Relaxed crystal structures

Na3VCl6 (C2), relaxed in HSE06:
{"group": "C2", "cell": {"a": 6.865, "b": 11.521, "c": 6.899, "beta": 109.41}, "sites": [["Na", "2a", 0, 0, 0], ["Na", "2a", 0, 0.3281, 0], ["Na", "2b", 0, 0.8318, 0.5], ["V", "2a", 0, 0.6606, 0], ["Cl", "4c", 0.2106, 0.8075, 0.2161], ["Cl", "4c", 0.2147, 0.6643, 0.7878], ["Cl", "4c", 0.2196, 0.5129, 0.2119]]}

Na24AuV7Cl48 (C2/m), relaxed in HSE06:
{"group": "C2/m", "cell": {"a": 13.731, "b": 23.484, "c": 13.899, "beta": 90.94}, "sites": [["Na", "4g", 0, 0.1704, 0], ["Na", "4g", 0, 0.3342, 0], ["Na", "4h", 0, 0.1673, 0.5], ["Na", "4h", 0, 0.3338, 0.5], ["Na", "4i", 0.0219, 0, 0.747], ["Na", "4i", 0.4928, 0, 0.2499], ["Na", "8j", 0.2454, 0.4187, 0.0277], ["Na", "8j", 0.2497, 0.2525, 0.7495], ["Na", "8j", 0.2496, 0.4174, 0.5017], ["Au", "2a", 0, 0, 0], ["V", "2b", 0, 0.5, 0], ["V", "2c", 0, 0, 0.5], ["V", "2d", 0, 0.5, 0.5], ["V", "4e", 0.25, 0.25, 0], ["V", "4f", 0.25, 0.25, 0.5], ["Cl", "4i", 0.1363, 0, 0.3953], ["Cl", "4i", 0.1756, 0, 0.863], ["Cl", "4i", 0.3532, 0, 0.0895], ["Cl", "4i", 0.3606, 0, 0.5999], ["Cl", "8j", 0.0624, 0.4277, 0.1067], ["Cl", "8j", 0.0729, 0.0692, 0.0948], ["Cl", "8j", 0.0734, 0.4283, 0.6011], ["Cl", "8j", 0.0757, 0.0722, 0.598], ["Cl", "8j", 0.1087, 0.2511, 0.101], ["Cl", "8j", 0.1092, 0.2508, 0.6001], ["Cl", "8j", 0.1731, 0.1818, 0.8951], ["Cl", "8j", 0.177, 0.178, 0.3988], ["Cl", "8j", 0.1779, 0.3211, 0.3989], ["Cl", "8j", 0.1838, 0.325, 0.9043]]}

Na18MnV5Cl36 (P-1), relaxed in HSE06:
{"group": "P-1", "cell": {"a": 9.69, "b": 11.819, "c": 15.272, "alpha": 90.56, "beta": 107.35, "gamma": 90.09}, "sites": [["Na", "1a", 0, 0, 0], ["Na", "1h", 0.5, 0.5, 0.5], ["Na", "2i", 0.0116, 0.6662, 0.5082], ["Na", "2i", 0.153, 0.171, 0.3279], ["Na", "2i", 0.1671, 0.4975, 0.8331], ["Na", "2i", 0.1703, 0.8345, 0.333], ["Na", "2i", 0.3307, 0.9882, 0.6703], ["Na", "2i", 0.3326, 0.3351, 0.1666], ["Na", "2i", 0.3368, 0.6682, 0.1679], ["Na", "2i", 0.4977, 0.1673, 0.9992], ["Mn", "1b", 0, 0, 0.5], ["V", "1e", 0.5, 0.5, 0], ["V", "2i", 0.167, 0.5038, 0.3328], ["V", "2i", 0.3329, 0.0015, 0.1668], ["Cl", "2i", 0.0632, 0.4925, 0.6388], ["Cl", "2i", 0.0775, 0.3617, 0.2164], ["Cl", "2i", 0.0818, 0.6458, 0.2185], ["Cl", "2i", 0.0826, 0.1391, 0.6107], ["Cl", "2i", 0.0959, 0.8476, 0.6237], ["Cl", "2i", 0.1017, 0.9985, 0.1947], ["Cl", "2i", 0.2229, 0.0027, 0.4722], ["Cl", "2i", 0.2439, 0.1428, 0.0525], ["Cl", "2i", 0.2473, 0.8569, 0.0527], ["Cl", "2i", 0.2502, 0.3611, 0.4461], ["Cl", "2i", 0.2579, 0.6469, 0.4483], ["Cl", "2i", 0.27, 0.5002, 0.0281], ["Cl", "2i", 0.3979, 0.5023, 0.3051], ["Cl", "2i", 0.4115, 0.3554, 0.8848], ["Cl", "2i", 0.4139, 0.6407, 0.8852], ["Cl", "2i", 0.4163, 0.1458, 0.2815], ["Cl", "2i", 0.4242, 0.8614, 0.2818], ["Cl", "2i", 0.4369, 0.9964, 0.8625]]}

Na18PtV5Cl36 (P2), relaxed in HSE06:
{"group": "P2", "cell": {"a": 11.207, "b": 11.546, "c": 13.214, "beta": 115.41}, "sites": [["Pt", "1a", 0, 0.6613, 0], ["V", "2e", 0.666, 0.6608, 0.3323], ["V", "1b", 0, 0.1608, 0.5], ["V", "2e", 0.3339, 0.1601, 0.1668], ["Na", "1a", 0, -0.0002, 0], ["Na", "2e", 0.6665, -0.0002, 0.3333], ["Na", "1b", 0, 0.5001, 0.5], ["Na", "2e", 0.3319, 0.4977, 0.1697], ["Na", "1a", 0, 0.3298, 0], ["Na", "2e", 0.6665, 0.3284, 0.3328], ["Na", "1b", 0, 0.8276, 0.5], ["Na", "2e", 0.3321, 0.8293, 0.1674], ["Na", "2e", 0.8381, 0.8358, 0.1711], ["Na", "1d", 0.5, 0.8312, 0.5], ["Na", "2e", 0.8344, 0.3308, 0.668], ["Na", "1c", 0.5, 0.3302, 0], ["Cl", "2e", 0.0708, 0.8126, 0.1465], ["Cl", "2e", 0.7346, 0.8076, 0.4744], ["Cl", "2e", 0.4019, 0.8075, 0.8102], ["Cl", "2e", 0.0685, 0.3075, 0.642], ["Cl", "2e", 0.734, 0.3075, 0.9748], ["Cl", "2e", 0.4027, 0.306, 0.3099], ["Cl", "2e", 0.2061, 0.663, -0.0008], ["Cl", "2e", 0.8806, 0.6643, 0.3337], ["Cl", "2e", 0.5485, 0.6652, 0.6687], ["Cl", "2e", 0.2143, 0.1645, 0.501], ["Cl", "2e", 0.8806, 0.1639, 0.8348], ["Cl", "2e", 0.5486, 0.164, 0.168], ["Cl", "2e", 0.0774, 0.5088, 0.1494], ["Cl", "2e", 0.741, 0.5137, 0.4754], ["Cl", "2e", 0.411, 0.5136, 0.8117], ["Cl", "2e", 0.0754, 0.013, 0.6436], ["Cl", "2e", 0.741, 0.013, 0.9772], ["Cl", "2e", 0.4093, 0.0129, 0.3106]]}

Na18PtV5Cl36 (P-1), relaxed in HSE06:
{"group": "P-1", "cell": {"a": 9.677, "b": 11.8, "c": 15.32, "alpha": 90.45, "beta": 107.45, "gamma": 90.07}, "sites": [["Na", "1a", 0, 0, 0], ["Na", "1h", 0.5, 0.5, 0.5], ["Na", "2i", 0.0109, 0.6658, 0.5073], ["Na", "2i", 0.1546, 0.1707, 0.3286], ["Na", "2i", 0.1665, 0.4982, 0.8336], ["Na", "2i", 0.1721, 0.8343, 0.3337], ["Na", "2i", 0.3297, 0.9909, 0.669], ["Na", "2i", 0.3314, 0.335, 0.1661], ["Na", "2i", 0.3377, 0.6684, 0.1678], ["Na", "2i", 0.4968, 0.1668, 0.999], ["Pt", "1b", 0, 0, 0.5], ["V", "1e", 0.5, 0.5, 0], ["V", "2i", 0.1672, 0.5035, 0.3328], ["V", "2i", 0.3333, 0.0014, 0.1669], ["Cl", "2i", 0.0633, 0.493, 0.6394], ["Cl", "2i", 0.0778, 0.3609, 0.2166], ["Cl", "2i", 0.0824, 0.6457, 0.2184], ["Cl", "2i", 0.0825, 0.1414, 0.6113], ["Cl", "2i", 0.0986, 0.8448, 0.6262], ["Cl", "2i", 0.1024, 0.9987, 0.1943], ["Cl", "2i", 0.2246, 0.0036, 0.472], ["Cl", "2i", 0.2444, 0.1434, 0.0522], ["Cl", "2i", 0.2482, 0.8576, 0.0522], ["Cl", "2i", 0.2502, 0.3608, 0.4464], ["Cl", "2i", 0.258, 0.6465, 0.4486], ["Cl", "2i", 0.2698, 0.5009, 0.028], ["Cl", "2i", 0.398, 0.5021, 0.3054], ["Cl", "2i", 0.4108, 0.3555, 0.885], ["Cl", "2i", 0.4142, 0.6413, 0.8855], ["Cl", "2i", 0.4163, 0.145, 0.2819], ["Cl", "2i", 0.4245, 0.8604, 0.2822], ["Cl", "2i", 0.4365, 0.9972, 0.8615]]}

Na18MnV5Cl36 (P2), relaxed in HSE06:
{"group": "P2", "cell": {"a": 11.248, "b": 11.512, "c": 13.406, "beta": 115.38}, "sites": [["Mn", "1a", 0, 0.6627, 0], ["V", "2e", 0.6674, 0.6598, 0.3352], ["V", "1b", 0, 0.1586, 0.5], ["V", "2e", 0.3328, 0.1626, 0.1659], ["Na", "1a", 0, 0.0033, 0], ["Na", "2e", 0.6662, -0.0005, 0.3315], ["Na", "1b", 0, 0.4983, 0.5], ["Na", "2e", 0.3348, 0.5042, 0.1636], ["Na", "1a", 0, 0.3306, 0], ["Na", "2e", 0.6677, 0.3279, 0.3324], ["Na", "1b", 0, 0.8278, 0.5], ["Na", "2e", 0.3371, 0.8284, 0.1648], ["Na", "2e", 0.8279, 0.8183, 0.1637], ["Na", "1d", 0.5, 0.8268, 0.5], ["Na", "2e", 0.8262, 0.3209, 0.6592], ["Na", "1c", 0.5, 0.33, 0], ["Cl", "2e", 0.0641, 0.8055, 0.1361], ["Cl", "2e", 0.7343, 0.8074, 0.475], ["Cl", "2e", 0.3992, 0.8075, 0.8046], ["Cl", "2e", 0.065, 0.3061, 0.64], ["Cl", "2e", 0.7346, 0.31, 0.9741], ["Cl", "2e", 0.4003, 0.3104, 0.3056], ["Cl", "2e", 0.2315, 0.6679, 0.0044], ["Cl", "2e", 0.8823, 0.6633, 0.3378], ["Cl", "2e", 0.5475, 0.6645, 0.6678], ["Cl", "2e", 0.2167, 0.1623, 0.5053], ["Cl", "2e", 0.8821, 0.1678, 0.8356], ["Cl", "2e", 0.5474, 0.1657, 0.1678], ["Cl", "2e", 0.0705, 0.5218, 0.137], ["Cl", "2e", 0.7417, 0.5116, 0.4766], ["Cl", "2e", 0.4052, 0.5133, 0.8064], ["Cl", "2e", 0.0731, 0.0125, 0.6416], ["Cl", "2e", 0.7426, 0.0161, 0.9752], ["Cl", "2e", 0.4067, 0.0148, 0.3069]]}

Na18MnV5Cl36 (P2), relaxed in HSE06:
{"group": "P2", "cell": {"a": 11.2, "b": 11.593, "c": 13.597, "beta": 115.98}, "sites": [["Mn", "1a", 0, 0.0045, 0], ["V", "2e", 0.6657, 0.6602, 0.3339], ["V", "1b", 0, 0.1629, 0.5], ["V", "2e", 0.3277, 0.1566, 0.1562], ["Na", "1a", 0, 0.6461, 0], ["Na", "2e", 0.6666, 0.002, 0.3348], ["Na", "1b", 0, 0.4988, 0.5], ["Na", "2e", 0.3258, 0.5015, 0.1627], ["Na", "1a", 0, 0.3465, 0], ["Na", "2e", 0.6627, 0.3268, 0.3318], ["Na", "1b", 0, 0.8319, 0.5], ["Na", "2e", 0.3364, 0.8232, 0.1573], ["Na", "2e", 0.826, 0.8052, 0.1616], ["Na", "1d", 0.5, 0.8082, 0.5], ["Na", "2e", 0.8327, 0.3487, 0.6583], ["Na", "1c", 0.5, 0.3351, 0], ["Cl", "2e", 0.0598, 0.868, 0.1322], ["Cl", "2e", 0.7322, 0.8071, 0.4735], ["Cl", "2e", 0.3979, 0.8087, 0.8022], ["Cl", "2e", 0.0698, 0.3087, 0.639], ["Cl", "2e", 0.7382, 0.3035, 0.9778], ["Cl", "2e", 0.3881, 0.2951, 0.297], ["Cl", "2e", 0.2408, 0.6655, 0.006], ["Cl", "2e", 0.8837, 0.6643, 0.3409], ["Cl", "2e", 0.5515, 0.6643, 0.672], ["Cl", "2e", 0.217, 0.1684, 0.5018], ["Cl", "2e", 0.9069, 0.1465, 0.8638], ["Cl", "2e", 0.5447, 0.1637, 0.1643], ["Cl", "2e", 0.0904, 0.4889, 0.1698], ["Cl", "2e", 0.7381, 0.5129, 0.4734], ["Cl", "2e", 0.4081, 0.513, 0.8045], ["Cl", "2e", 0.0755, 0.0172, 0.6391], ["Cl", "2e", 0.7566, 0.014, 0.9885], ["Cl", "2e", 0.3966, 0.0105, 0.2917]]}

Na18MnV5Cl36 (P-1), relaxed in HSE06:
{"group": "P-1", "cell": {"a": 20.108, "b": 7.055, "c": 9.796, "alpha": 90, "beta": 90.79, "gamma": 90.53}, "sites": [["Mn", "1a", 0, 0, 0], ["V", "2i", 0.3347, -0.0062, -0.0027], ["V", "2i", 0.1659, 0.4935, 0.4952], ["V", "1h", 0.5, 0.5, 0.5], ["Na", "1b", 0, 0, 0.5], ["Na", "2i", 0.3321, -0.0036, 0.4965], ["Na", "2i", 0.1699, 0.491, -0.0024], ["Na", "1e", 0.5, 0.5, 0], ["Na", "2i", 0.1764, 0.9094, 0.2326], ["Na", "2i", 0.5094, 0.9232, 0.2436], ["Na", "2i", 0.8396, 0.9436, 0.2352], ["Na", "2i", 0.9862, 0.4199, 0.2576], ["Na", "2i", 0.3253, 0.4179, 0.2602], ["Na", "2i", 0.6579, 0.4302, 0.2618], ["Cl", "2i", 0.044, 0.0513, 0.2177], ["Cl", "2i", 0.3765, 0.0485, 0.2245], ["Cl", "2i", 0.7074, 0.06, 0.2299], ["Cl", "2i", 0.1222, 0.5433, 0.2694], ["Cl", "2i", 0.4579, 0.5495, 0.273], ["Cl", "2i", 0.7908, 0.5621, 0.2792], ["Cl", "2i", 0.9007, 0.2033, 0.0651], ["Cl", "2i", 0.2362, 0.163, 0.0511], ["Cl", "2i", 0.5678, 0.1764, 0.0584], ["Cl", "2i", 0.2634, 0.6703, 0.4379], ["Cl", "2i", 0.5975, 0.6786, 0.4452], ["Cl", "2i", 0.932, 0.6779, 0.4459], ["Cl", "2i", 0.0559, 0.2659, 0.923], ["Cl", "2i", 0.3877, 0.2811, 0.9243], ["Cl", "2i", 0.7182, 0.2936, 0.929], ["Cl", "2i", 0.1132, 0.781, 0.567], ["Cl", "2i", 0.4454, 0.7826, 0.5714], ["Cl", "2i", 0.7804, 0.7894, 0.5808]]}
